Relaxed structures from a DFT study of In on Si's site at the perfect 60° dislocation in Si (Fd-3m)

They can include metastable forms and reference structures, such as a clean host or a free molecule. Learned potentials proposed many of the starting structures, and made any amorphous part.

The defect in the dipole's cell (InSi575, charge -1), relaxed in r2SCAN:
576
Lattice="18.2425 -18.9558 -1.0481 21.6862 18.9558 0.6063 0 0 15.3992" pbc="T T T"
Si 23.801 -0.446 -0.171
Si 25.931 0.391 -0.176
Si 17.627 -2.763 -0.059
Si 19.825 -16.2 0.007
Si 22.11 -15.401 0.02
Si 15.477 -3.599 0.007
Si 22.092 -3.581 -0.03
Si 24.297 -2.774 -0.004
Si 15.484 -15.433 0.061
Si 15.634 -13.084 0.13
Si 22.275 -13.033 0.07
Si 17.839 -12.253 0.086
Si 24.548 -12.27 0.111
Si 17.886 -9.895 0.104
Si 24.594 -9.876 0.109
Si 20.096 -9.093 0.081
Si 13.498 -6.837 0.143
Si 20.041 -6.733 0.051
Si 26.842 -6.65 0.125
Si 15.639 -5.953 0.087
Si 22.25 -5.941 0.051
Si 29.094 -3.306 0.147
Si 11.299 -3.178 0.141
Si 13.535 -9.157 0.173
Si 26.85 -9.075 0.169
Si 29.095 -5.758 0.189
Si 11.336 -9.89 0.336
Si 10.893 -0.93 0.331
Si 31.538 -2.637 0.352
Si 9.127 -6.14 0.48
Si 38.796 -0.425 0.508
Si 32.242 -0.334 0.452
Si 34.511 0.395 0.515
Si 6.912 -6.786 0.601
Si 9.143 -3.855 0.586
Si 34.952 2.732 0.72
Si 4.989 -2.746 0.754
Si 30.765 3.816 0.9
Si 33.008 6.756 0.873
Si 5.436 -0.41 0.966
Si 7.71 0.31 1.037
Si 1.145 0.414 0.971
Si 30.792 6.106 0.992
Si 8.402 2.619 1.132
Si 28.596 9.864 1.132
Si 29.061 0.894 1.171
Si 10.843 3.289 1.342
Si 10.842 5.743 1.297
Si 26.434 6.849 1.342
Si 13.087 9.06 1.316
Si 26.386 9.158 1.324
Si 24.3 13.073 1.346
Si 28.64 3.11 1.433
Si 17.678 5.911 1.434
Si 24.306 5.925 1.388
Si 13.095 6.634 1.361
Si 19.89 6.707 1.432
Si 19.837 9.071 1.4
Si 15.343 9.861 1.374
Si 22.049 9.875 1.375
Si 22.095 12.236 1.393
Si 15.389 12.256 1.371
Si 17.663 13.02 1.411
Si 24.455 15.423 1.414
Si 15.622 2.724 1.497
Si 17.829 3.545 1.518
Si 24.438 3.565 1.488
Si 17.829 15.389 1.46
Si 20.115 16.188 1.473
Si 22.29 2.747 1.565
Si 13.976 -0.459 1.675
Si 20.539 -0.416 1.733
Si 16.115 0.387 1.665
Si 22.715 0.403 1.741
Si 27.187 -0.305 1.765
Si 18.759 -15.399 1.942
Si 18.754 -3.571 1.883
Si 25.539 -3.511 1.95
Si 14.375 -2.81 1.927
Si 20.938 -2.765 1.873
Si 16.523 -16.238 1.966
Si 18.928 -13.04 1.999
Si 21.167 -12.24 1.996
Si 21.217 -9.873 2.006
Si 16.793 -9.101 2.035
Si 23.455 -9.085 2.024
Si 16.736 -6.748 2.012
Si 23.416 -6.706 1.988
Si 18.92 -5.932 1.968
Si 25.652 -5.892 2.028
Si 12.363 -3.909 2.045
Si 27.779 -2.617 2.008
Si 14.572 -12.267 2.063
Si 14.61 -9.93 2.093
Si 27.974 -9.922 2.113
Si 30.228 -6.62 2.138
Si 12.433 -6.192 2.12
Si 32.519 -5.883 2.246
Si 10.233 -9.168 2.3
Si 32.639 -3.497 2.283
Si 34.986 -2.762 2.346
Si 31.179 0.685 2.279
Si 10.228 -6.867 2.364
Si 35.506 -0.432 2.436
Si 5.863 -5.961 2.549
Si 8.124 -2.949 2.546
Si 37.773 0.381 2.453
Si 5.937 -3.635 2.647
Si 33.961 3.603 2.666
Si 10.846 -0.899 2.776
Si 31.761 2.918 2.75
Si 34.052 5.936 2.767
Si 2.189 -0.396 2.895
Si 4.478 0.407 2.934
Si 8.568 -0.668 2.958
Si 4.956 2.743 2.991
Si 29.712 6.821 2.968
Si 29.694 9.126 3.03
Si 7.301 3.465 3.058
Si 7.421 5.856 3.093
Si 27.548 6.04 3.234
Si 9.709 6.598 3.198
Si 11.962 9.902 3.222
Si 25.299 9.962 3.233
Si 12.149 2.623 3.323
Si 14.286 5.876 3.307
Si 16.522 6.69 3.346
Si 23.198 6.721 3.312
Si 16.482 9.07 3.309
Si 23.137 9.08 3.294
Si 18.721 9.858 3.325
Si 18.772 12.226 3.334
Si 25.336 12.281 3.265
Si 21.012 13.028 3.329
Si 25.561 2.793 3.426
Si 14.396 3.493 3.386
Si 27.653 3.711 3.411
Si 21.009 5.915 3.364
Si 21.188 15.389 3.387
Si 23.43 16.223 3.369
Si 12.69 0.304 3.503
Si 18.978 2.745 3.472
Si 21.155 3.554 3.461
Si 17.221 -0.426 3.634
Si 19.383 0.399 3.628
Si 23.929 -0.392 3.689
Si 26.098 0.484 3.692
Si 22.11 -3.556 3.819
Si 17.633 -2.77 3.798
Si 24.324 -2.741 3.843
Si 19.83 -16.194 3.854
Si 15.475 -15.432 3.901
Si 22.11 -15.392 3.867
Si 22.274 -13.027 3.918
Si 17.841 -12.252 3.933
Si 20.101 -9.086 3.93
Si 20.05 -6.721 3.898
Si 15.638 -5.96 3.942
Si 22.263 -5.923 3.899
Si 15.487 -3.605 3.852
Si 11.22 -3 3.855
Si 15.631 -13.078 3.968
Si 24.547 -12.265 3.959
Si 17.889 -9.892 3.953
Si 24.594 -9.874 3.957
Si 26.85 -9.076 4.018
Si 13.51 -6.876 4.047
Si 26.84 -6.653 3.975
Si 29.09 -5.762 4.035
Si 29.08 -3.313 3.986
Si 13.54 -9.187 4.051
Si 11.334 -9.911 4.192
Si 31.509 -2.642 4.192
Si 32.079 -0.309 4.215
Si 9.135 -6.099 4.316
Si 34.415 0.405 4.329
Si 6.92 -6.758 4.441
Si 9.135 -3.799 4.409
Si 38.81 -0.432 4.363
Si 5.013 -2.745 4.621
Si 34.935 2.732 4.555
Si 33.012 6.735 4.73
Si 1.135 0.423 4.813
Si 30.801 3.771 4.754
Si 5.535 -0.421 4.857
Si 30.797 6.072 4.853
Si 7.879 0.29 4.975
Si 8.433 2.625 4.993
Si 28.598 9.888 4.978
Si 26.426 6.86 5.121
Si 26.389 9.172 5.122
Si 10.855 3.297 5.2
Si 10.847 5.747 5.151
Si 24.298 5.94 5.238
Si 13.098 6.636 5.212
Si 13.088 9.06 5.167
Si 15.344 9.858 5.226
Si 22.048 9.875 5.226
Si 15.392 12.25 5.224
Si 22.096 12.238 5.246
Si 24.302 13.077 5.214
Si 15.605 2.724 5.347
Si 24.448 3.584 5.335
Si 17.674 5.907 5.286
Si 19.888 6.705 5.285
Si 19.835 9.071 5.253
Si 17.665 13.014 5.261
Si 17.834 15.38 5.31
Si 24.468 15.429 5.283
Si 20.116 16.184 5.321
Si 22.298 2.753 5.391
Si 28.719 2.978 5.351
Si 17.818 3.539 5.373
Si 13.843 -0.504 5.498
Si 16.009 0.375 5.5
Si 20.553 -0.414 5.562
Si 22.717 0.41 5.557
Si 18.761 -3.572 5.736
Si 20.944 -2.762 5.722
Si 27.25 -0.316 5.688
Si 16.525 -16.235 5.805
Si 18.762 -15.403 5.789
Si 18.927 -13.042 5.849
Si 21.167 -12.241 5.847
Si 23.417 -6.705 5.839
Si 18.929 -5.931 5.819
Si 12.291 -3.741 5.809
Si 25.542 -3.507 5.802
Si 14.377 -2.813 5.764
Si 14.594 -12.277 5.919
Si 21.218 -9.872 5.856
Si 16.8 -9.097 5.886
Si 23.456 -9.085 5.874
Si 16.746 -6.742 5.862
Si 12.385 -6.066 5.937
Si 25.652 -5.89 5.879
Si 27.789 -2.637 5.865
Si 14.628 -9.951 5.953
Si 27.975 -9.918 5.963
Si 30.229 -6.614 5.987
Si 10.238 -9.148 6.14
Si 32.519 -5.873 6.091
Si 32.641 -3.483 6.124
Si 10.219 -6.845 6.203
Si 34.988 -2.758 6.187
Si 35.474 -0.422 6.247
Si 31.377 0.654 6.224
Si 37.761 0.384 6.286
Si 5.88 -5.958 6.404
Si 8.185 -2.951 6.418
Si 29.097 0.881 6.42
Si 5.981 -3.628 6.511
Si 34.006 3.62 6.524
Si 31.817 2.939 6.622
Si 34.074 5.947 6.624
Si 2.167 -0.385 6.726
Si 4.438 0.42 6.745
Si 4.953 2.75 6.835
Si 29.708 6.844 6.807
Si 8.769 -0.727 6.915
Si 7.3 3.481 6.9
Si 7.419 5.867 6.939
Si 29.699 9.145 6.871
Si 9.709 6.604 7.047
Si 27.574 3.902 7.131
Si 27.498 6.184 7.054
Si 23.142 9.083 7.145
Si 11.963 9.907 7.072
Si 25.326 9.913 7.082
Si 25.359 12.251 7.113
Si 12.147 2.592 7.181
Si 14.385 3.482 7.239
Si 14.282 5.868 7.159
Si 21.016 5.915 7.215
Si 16.517 6.686 7.197
Si 23.202 6.729 7.17
Si 16.478 9.065 7.16
Si 18.716 9.857 7.175
Si 18.767 12.225 7.185
Si 21.006 13.026 7.179
Si 21.178 15.387 7.236
Si 23.411 16.238 7.21
Si 18.995 2.747 7.316
Si 25.562 2.799 7.265
Si 21.18 3.553 7.306
Si 17.221 -0.419 7.448
Si 12.752 0.278 7.426
Si 23.827 -0.397 7.526
Si 19.398 0.399 7.457
Si 25.968 0.448 7.518
Si 17.626 -2.762 7.64
Si 19.826 -16.198 7.709
Si 22.111 -15.4 7.721
Si 15.477 -3.598 7.707
Si 22.108 -3.558 7.669
Si 24.316 -2.736 7.691
Si 15.502 -15.432 7.754
Si 15.641 -13.081 7.829
Si 22.275 -13.032 7.77
Si 24.549 -12.269 7.811
Si 17.845 -12.249 7.785
Si 17.892 -9.89 7.804
Si 24.595 -9.875 7.809
Si 20.102 -9.084 7.781
Si 13.499 -6.834 7.843
Si 20.05 -6.721 7.751
Si 26.844 -6.647 7.825
Si 15.64 -5.951 7.786
Si 22.261 -5.924 7.75
Si 29.097 -3.302 7.845
Si 11.297 -3.18 7.841
Si 13.539 -9.152 7.871
Si 26.851 -9.073 7.869
Si 29.097 -5.756 7.889
Si 11.34 -9.883 8.037
Si 31.541 -2.633 8.049
Si 10.892 -0.932 8.029
Si 32.235 -0.324 8.144
Si 9.126 -6.143 8.179
Si 38.799 -0.425 8.212
Si 34.512 0.395 8.211
Si 6.911 -6.785 8.3
Si 9.142 -3.857 8.284
Si 34.977 2.73 8.405
Si 4.989 -2.743 8.453
Si 30.801 3.839 8.582
Si 33.025 6.767 8.573
Si 5.435 -0.409 8.666
Si 7.71 0.311 8.736
Si 1.147 0.416 8.673
Si 30.81 6.125 8.693
Si 8.4 2.619 8.832
Si 28.596 9.864 8.836
Si 29.053 0.922 8.861
Si 28.639 3.174 9.017
Si 10.841 3.288 9.042
Si 10.842 5.742 8.997
Si 26.441 6.82 9.04
Si 13.087 9.059 9.016
Si 26.394 9.14 9.004
Si 24.295 13.085 9.037
Si 17.677 5.911 9.133
Si 24.298 5.937 9.099
Si 13.094 6.634 9.061
Si 19.888 6.71 9.131
Si 19.834 9.073 9.098
Si 15.343 9.86 9.075
Si 22.047 9.875 9.075
Si 22.094 12.237 9.092
Si 15.389 12.254 9.072
Si 17.663 13.019 9.112
Si 24.452 15.432 9.11
Si 15.615 2.724 9.193
Si 22.308 2.751 9.249
Si 17.82 3.544 9.213
Si 24.461 3.583 9.189
Si 17.83 15.387 9.161
Si 20.116 16.188 9.174
Si 13.975 -0.459 9.373
Si 20.541 -0.411 9.431
Si 16.113 0.387 9.364
Si 22.717 0.408 9.443
Si 27.192 -0.286 9.469
Si 18.758 -15.398 9.645
Si 18.758 -3.567 9.581
Si 25.546 -3.494 9.649
Si 14.375 -2.809 9.626
Si 20.942 -2.759 9.572
Si 16.523 -16.237 9.668
Si 18.929 -13.038 9.701
Si 21.168 -12.238 9.696
Si 21.22 -9.87 9.706
Si 16.798 -9.097 9.734
Si 23.458 -9.08 9.723
Si 16.739 -6.744 9.711
Si 23.421 -6.699 9.687
Si 18.923 -5.928 9.667
Si 25.655 -5.881 9.726
Si 12.363 -3.908 9.745
Si 27.787 -2.603 9.706
Si 14.58 -12.26 9.762
Si 14.615 -9.924 9.791
Si 27.975 -9.922 9.812
Si 30.228 -6.619 9.838
Si 12.434 -6.191 9.82
Si 32.519 -5.881 9.945
Si 10.235 -9.165 10.001
Si 32.638 -3.494 9.983
Si 34.986 -2.761 10.046
Si 31.181 0.719 9.963
Si 10.228 -6.865 10.064
Si 35.503 -0.429 10.136
Si 5.864 -5.96 10.247
Si 8.124 -2.949 10.244
Si 37.772 0.381 10.154
Si 5.938 -3.634 10.346
Si 33.998 3.616 10.341
Si 31.806 2.939 10.425
Si 10.846 -0.898 10.474
Si 34.062 5.946 10.468
Si 2.191 -0.396 10.597
Si 4.479 0.407 10.635
Si 8.569 -0.668 10.657
Si 4.955 2.743 10.693
Si 29.717 6.822 10.67
Si 29.696 9.126 10.733
Si 7.3 3.465 10.759
Si 7.421 5.856 10.793
Si 27.551 6.042 10.946
Si 9.709 6.598 10.898
Si 11.963 9.902 10.922
Si 25.295 9.971 10.903
Si 25.335 12.288 10.946
Si 12.149 2.624 11.023
Si 27.656 3.711 11.041
Si 14.287 5.876 11.007
Si 16.522 6.69 11.046
Si 23.196 6.721 11.028
Si 16.482 9.07 11.009
Si 23.137 9.08 10.993
Si 18.721 9.858 11.025
Si 18.772 12.226 11.034
Si 21.013 13.028 11.029
Si 25.563 2.796 11.133
Si 14.396 3.494 11.085
Si 21.153 3.56 11.142
Si 21.007 5.919 11.062
Si 21.188 15.389 11.087
Si 23.431 16.224 11.069
Si 12.69 0.305 11.202
Si 18.978 2.747 11.157
Si 17.222 -0.424 11.331
Si 19.384 0.401 11.325
Si 23.927 -0.388 11.392
Si 26.096 0.488 11.397
Si 22.11 -3.554 11.518
Si 17.634 -2.768 11.496
Si 24.325 -2.737 11.545
Si 19.825 -16.196 11.558
Si 15.466 -15.432 11.601
Si 22.107 -15.393 11.569
Si 22.273 -13.028 11.619
Si 17.839 -12.251 11.634
Si 20.1 -9.085 11.629
Si 20.05 -6.72 11.597
Si 15.64 -5.958 11.64
Si 22.263 -5.922 11.599
Si 15.488 -3.602 11.551
Si 11.221 -2.998 11.555
Si 15.629 -13.078 11.67
Si 24.546 -12.266 11.658
Si 17.888 -9.891 11.653
Si 24.594 -9.874 11.656
Si 13.544 -9.185 11.749
Si 26.849 -9.076 11.717
Si 13.512 -6.873 11.747
Si 26.839 -6.652 11.673
Si 29.089 -5.761 11.734
Si 29.079 -3.311 11.687
Si 11.34 -9.907 11.891
Si 31.504 -2.636 11.888
Si 32.061 -0.3 11.906
Si 9.137 -6.095 12.016
Si 34.404 0.412 12.022
Si 6.922 -6.757 12.14
Si 9.135 -3.796 12.108
Si 38.809 -0.431 12.064
Si 5.014 -2.747 12.32
Si 34.922 2.738 12.256
Si 30.856 3.762 12.421
Si 33.009 6.738 12.431
Si 1.135 0.42 12.515
Si 5.536 -0.422 12.557
Si 30.799 6.063 12.554
Si 7.88 0.289 12.674
Si 8.434 2.625 12.693
Si 28.598 9.89 12.68
Si 26.409 6.91 12.803
Si 26.374 9.206 12.795
Si 28.817 2.865 12.852
Si 10.857 3.297 12.901
Si 10.848 5.747 12.851
Si 24.308 5.929 12.947
Si 13.098 6.636 12.912
Si 13.089 9.061 12.867
Si 15.345 9.859 12.926
Si 22.05 9.876 12.927
Si 22.097 12.238 12.945
Si 15.392 12.251 12.924
Si 24.305 13.07 12.908
Si 15.612 2.727 13.044
Si 24.431 3.563 13.042
Si 17.676 5.908 12.985
Si 19.889 6.706 12.986
Si 19.837 9.071 12.952
Si 17.665 13.015 12.962
Si 17.833 15.381 13.011
Si 24.47 15.423 12.98
Si 20.116 16.184 13.021
Si 22.28 2.755 13.072
Si 17.827 3.541 13.069
Si 13.847 -0.499 13.197
Si 16.012 0.379 13.199
Si 20.553 -0.415 13.26
Si 22.716 0.411 13.261
Si 18.759 -3.574 13.434
Si 20.941 -2.764 13.421
Si 27.238 -0.324 13.395
Si 16.51 -16.234 13.508
Si 18.752 -15.403 13.492
Si 18.924 -13.043 13.55
Si 21.164 -12.243 13.546
Si 23.414 -6.709 13.538
Si 18.927 -5.933 13.518
Si 12.297 -3.729 13.508
Si 25.537 -3.515 13.504
Si 14.383 -2.806 13.463
Si 14.586 -12.282 13.62
Si 21.215 -9.875 13.556
Si 16.797 -9.1 13.586
Si 23.454 -9.088 13.573
Si 16.744 -6.745 13.561
Si 12.396 -6.051 13.636
Si 25.649 -5.895 13.578
Si 27.784 -2.641 13.567
Si 14.625 -9.955 13.653
Si 27.975 -9.917 13.662
Si 30.228 -6.613 13.687
Si 10.261 -9.118 13.838
Si 32.517 -5.87 13.789
Si 32.637 -3.479 13.822
Si 10.233 -6.822 13.904
Si 34.984 -2.755 13.887
Si 35.464 -0.418 13.944
Si 31.371 0.631 13.932
Si 37.752 0.385 13.982
Si 5.881 -5.96 14.104
Si 8.185 -2.95 14.118
Si 29.101 0.865 14.099
Si 5.981 -3.629 14.211
Si 33.983 3.612 14.233
Si 31.793 2.923 14.333
Si 34.064 5.94 14.326
Si 2.168 -0.391 14.426
Si 4.439 0.419 14.445
Si 4.953 2.749 14.534
Si 29.73 6.886 14.503
Si 8.77 -0.726 14.615
Si 7.3 3.48 14.6
Si 7.419 5.866 14.638
Si 29.731 9.176 14.567
In 27.551 3.939 14.742
Si 27.502 6.387 14.739
Si 9.709 6.605 14.746
Si 23.144 9.081 14.844
Si 11.963 9.907 14.771
Si 25.327 9.913 14.782
Si 25.359 12.249 14.812
Si 12.152 2.593 14.881
Si 14.392 3.483 14.939
Si 14.284 5.869 14.859
Si 21.018 5.913 14.914
Si 16.518 6.686 14.896
Si 23.204 6.726 14.869
Si 16.48 9.066 14.859
Si 18.718 9.856 14.875
Si 18.769 12.224 14.885
Si 21.008 13.025 14.879
Si 21.18 15.386 14.936
Si 23.415 16.229 14.911
Si 18.998 2.748 15.015
Si 25.415 2.682 14.976
Si 21.183 3.552 15.005
Si 17.223 -0.419 15.148
Si 12.754 0.279 15.126
Si 19.399 0.399 15.157
